Relaxed surfaces of Ni2GaAl (Fm-3m)

Miller indices refer to the conventional cell with roughly a = 5.7 Å. A slab's termination, or an adsorbate's site, needn't be the most stable one. Unless it was free, the lattice is the bulk crystal's, which may come from another functional.

A (110) slab (4 Al, 4 Ga and 8 Ni atoms), relaxed in RPBE:
16
Lattice="4.1417 0 0 0 5.8572 0 0 0 20.1925" pbc="T T F"
Ga 0 2.929 6.819
Al 0 0 6.942
Ni 2.071 1.479 7.08
Ni 2.071 4.378 7.08
Ga 2.071 0 9.033
Al 2.071 2.929 9.042
Ni 0 1.474 9.106
Ni 0 4.384 9.106
Ni 2.071 1.455 11.086
Ni 2.071 4.402 11.086
Al 0 0 11.15
Ga 0 2.929 11.16
Ni 0 1.449 13.112
Ni 0 4.408 13.112
Al 2.071 2.929 13.25
Ga 2.071 0 13.374

A (110) slab with CO added as an adsorbate (8 Al, 1 C, 8 Ga, 16 Ni and 1 O atoms), relaxed in RPBE with the first 16 atoms held:
34
Lattice="4.1417 5.8572 0 -4.1417 5.8572 0 0 0 20.1925" pbc="T T F"
Ga 0 2.929 5.569
Ga 0 8.786 5.569
Al 0 0 5.692
Al 0 5.857 5.692
Ni -2.071 4.378 5.83
Ni 2.071 4.378 5.83
Ni -2.071 7.336 5.83
Ni 2.071 7.336 5.83
Al -2.071 2.929 7.792
Al 2.071 2.929 7.792
Ga -2.071 5.857 7.783
Ga 2.071 5.857 7.783
Ni 0 1.474 7.856
Ni 0 4.384 7.856
Ni 0 7.331 7.856
Ni 0 10.241 7.856
Ni -2.071 4.402 9.814
Ni 2.07 4.402 9.814
Al 0 0.008 9.878
Ga 0 2.919 9.887
Al 0 5.881 9.946
Ni -2.049 7.309 9.876
Ni 2.049 7.309 9.876
Ga 0 8.762 9.945
Ni -0.001 4.382 11.847
Ni -0.001 10.291 11.836
Ni -0.001 1.447 11.858
Al -2.034 2.956 11.971
Al 2.033 2.956 11.971
Ga -2.1 5.826 12.081
Ga 2.098 5.827 12.081
Ni -0.001 7.358 12.181
C 0 7.47 13.958
O 0.001 7.535 15.114

A (110) slab with CO added as an adsorbate (8 Al, 1 C, 8 Ga, 16 Ni and 1 O atoms), relaxed in RPBE with the first 16 atoms held:
34
Lattice="4.1417 5.8572 0 -4.1417 5.8572 0 0 0 20.1925" pbc="T T F"
Ga 0 2.929 5.569
Ga 0 8.786 5.569
Al 0 0 5.692
Al 0 5.857 5.692
Ni -2.071 4.378 5.83
Ni 2.071 4.378 5.83
Ni -2.071 7.336 5.83
Ni 2.071 7.336 5.83
Al -2.071 2.929 7.792
Al 2.071 2.929 7.792
Ga -2.071 5.857 7.783
Ga 2.071 5.857 7.783
Ni 0 1.474 7.856
Ni 0 4.384 7.856
Ni 0 7.331 7.856
Ni 0 10.241 7.856
Al 0 0.039 9.919
Ga 0 2.929 9.895
Ni -2.073 4.406 9.857
Ni 2.073 4.406 9.857
Al 0 5.818 9.919
Ni -2.069 7.309 9.857
Ni 2.069 7.309 9.857
Ga 0 8.786 9.9
Ni 0 7.209 11.868
Al -1.912 8.786 11.947
Al 1.912 8.786 11.947
Ni 0 10.363 11.868
Ni 0 1.643 12.056
Ni 0 4.214 12.056
Ga -2.071 5.857 12.156
Ga 2.071 5.857 12.156
C 0 2.929 13.49
O 0 2.929 14.674
